Relaxed structures: CdSe/Zn0.625Mg0.375Se0.1875Te0.8125 on CdSe(110)

Each layer is strained to the substrate's lattice, and an alloy is one quasirandom cell.

Bulk Zn0.625Mg0.375Se0.1875Te0.8125, strained in its (110) plane (6 Mg, 3 Se, 13 Te and 10 Zn atoms), relaxed in r2SCAN+rVV10:
32
Lattice="8.6479 0 0 0 12.23 0 0 0 8.678" pbc="T T T"
Te 2.079 4.558 1.041
Zn 4.361 0.022 1.074
Zn 8.595 0.111 1.146
Te 6.586 4.477 1.128
Mg 4.371 6.096 1.092
Zn 8.614 6.153 1.132
Te 6.522 10.744 1.053
Te 2.119 10.862 1.131
Mg 2.008 2.862 3.242
Mg 2.009 9.095 3.248
Se 8.536 1.405 3.274
Te 4.424 1.464 3.273
Zn 6.604 2.928 3.265
Se 8.623 7.517 3.26
Te 4.368 7.722 3.275
Mg 6.67 9.218 3.402
Zn 8.526 0.041 5.368
Te 2.062 4.544 5.433
Te 6.569 4.484 5.392
Mg 4.329 6.076 5.438
Zn 8.617 6.132 5.354
Te 2.126 10.864 5.363
Zn 4.454 12.183 5.435
Se 6.532 10.782 5.476
Zn 6.553 9.336 7.5
Te 4.336 1.539 7.577
Te 8.623 1.502 7.579
Zn 2.113 3.023 7.568
Zn 6.518 3.047 7.599
Te 8.562 7.619 7.567
Te 4.427 7.778 7.585
Mg 2.124 9.267 7.581

A superlattice of the two layers (32 Cd, 12 Mg, 38 Se, 26 Te and 20 Zn atoms), relaxed in r2SCAN:
128
Lattice="8.6479 0 0 0 12.23 0 0 0 34.6519" pbc="T T T"
Se 2.161 4.487 0.985
Se 6.481 4.471 1.004
Cd 8.631 6.028 0.997
Se 6.499 10.624 0.989
Cd 4.335 6.032 1.075
Cd 4.355 12.191 1.087
Cd 8.631 12.184 1.118
Se 2.165 10.688 1.178
Cd 2.167 2.99 3.185
Cd 6.485 2.989 3.211
Se -0.001 7.524 3.199
Cd 6.489 9.066 3.151
Se -0.001 1.471 3.276
Se 4.329 1.46 3.266
Se 4.327 7.535 3.255
Cd 2.161 9.056 3.264
Se 6.489 10.592 5.336
Se 2.161 4.497 5.372
Se 6.49 4.501 5.389
Cd 0.001 6.035 5.398
Cd 4.326 6.022 5.426
Se 2.161 10.608 5.409
Cd 4.331 12.132 5.412
Cd 8.644 12.135 5.415
Cd 2.161 2.964 7.536
Cd 6.489 2.967 7.55
Cd 6.493 9.094 7.526
Se -0.001 1.432 7.578
Se 4.327 1.432 7.575
Se 8.647 7.548 7.576
Se 4.328 7.563 7.57
Cd 2.158 9.083 7.57
Se 2.161 4.492 9.705
Se 6.49 4.491 9.718
Cd 4.327 6.018 9.721
Se 2.16 10.618 9.725
Se 6.49 10.61 9.704
Cd 0 6.031 9.759
Cd 4.328 12.145 9.754
Cd 8.646 12.149 9.756
Se 0 1.435 11.929
Se 4.326 1.433 11.927
Cd 2.162 2.965 11.866
Cd 6.488 2.967 11.882
Se 4.327 7.555 11.872
Cd 2.154 9.07 11.867
Cd 6.496 9.079 11.864
Se -0.001 7.53 11.951
Se 2.162 4.494 14.032
Se 6.487 4.499 14.047
Cd 4.323 6.025 14.033
Se 2.159 10.614 14.016
Se 6.492 10.615 14.025
Cd 0.003 12.141 14.11
Cd 4.325 12.142 14.113
Cd 0.003 6.028 14.159
Cd 2.152 2.976 16.2
Cd 6.499 2.968 16.205
Se 4.324 7.609 16.155
Cd 2.127 9.115 16.192
Cd 6.519 9.108 16.198
Se 0.001 1.433 16.29
Se 4.326 1.438 16.29
Se 8.645 7.528 16.367
Zn 4.352 0.078 18.342
Mg 4.348 6.205 18.265
Zn 8.619 0.176 18.4
Te 2.083 4.665 18.437
Te 6.524 10.829 18.414
Te 2.128 10.885 18.369
Te 6.574 4.604 18.481
Zn 8.625 6.245 18.487
Te 4.415 1.537 20.545
Se 8.546 1.474 20.548
Te 4.357 7.797 20.492
Mg 2.005 9.184 20.544
Mg 2.007 2.94 20.593
Zn 6.604 3.002 20.575
Se 8.61 7.631 20.591
Mg 6.637 9.305 20.736
Zn 4.458 0.047 22.724
Zn 8.542 0.119 22.661
Te 6.577 4.558 22.703
Mg 4.35 6.163 22.67
Zn 8.62 6.218 22.663
Te 2.137 10.941 22.66
Te 2.074 4.641 22.759
Se 6.534 10.873 22.795
Te 4.424 7.854 24.836
Zn 6.549 9.416 24.81
Te 4.335 1.625 24.872
Te 8.634 1.583 24.875
Zn 2.117 3.119 24.892
Zn 6.524 3.123 24.913
Te 8.566 7.71 24.867
Mg 2.126 9.353 24.885
Zn 4.359 0.106 27.043
Te 2.076 4.644 27.047
Mg 4.358 6.193 27.029
Te 6.521 10.83 27.037
Zn 8.609 0.183 27.116
Te 6.575 4.571 27.109
Zn 8.612 6.24 27.101
Te 2.127 10.928 27.128
Se 8.541 1.49 29.237
Te 4.413 1.557 29.231
Zn 6.602 3.012 29.244
Se 8.608 7.632 29.197
Te 4.348 7.797 29.238
Mg 2.003 2.962 29.258
Mg 2.001 9.192 29.274
Mg 6.633 9.307 29.381
Zn 8.528 0.123 31.324
Zn 8.62 6.236 31.257
Zn 4.447 0.033 31.372
Te 2.062 4.646 31.447
Te 6.579 4.577 31.368
Mg 4.34 6.159 31.405
Te 2.128 10.934 31.411
Se 6.521 10.861 31.47
Te 8.578 7.756 33.418
Te 4.329 1.638 33.485
Te 8.617 1.61 33.506
Zn 6.528 9.406 33.506
Zn 2.124 3.122 33.596
Zn 6.492 3.15 33.593
Te 4.41 7.832 33.576
Mg 2.143 9.372 33.677
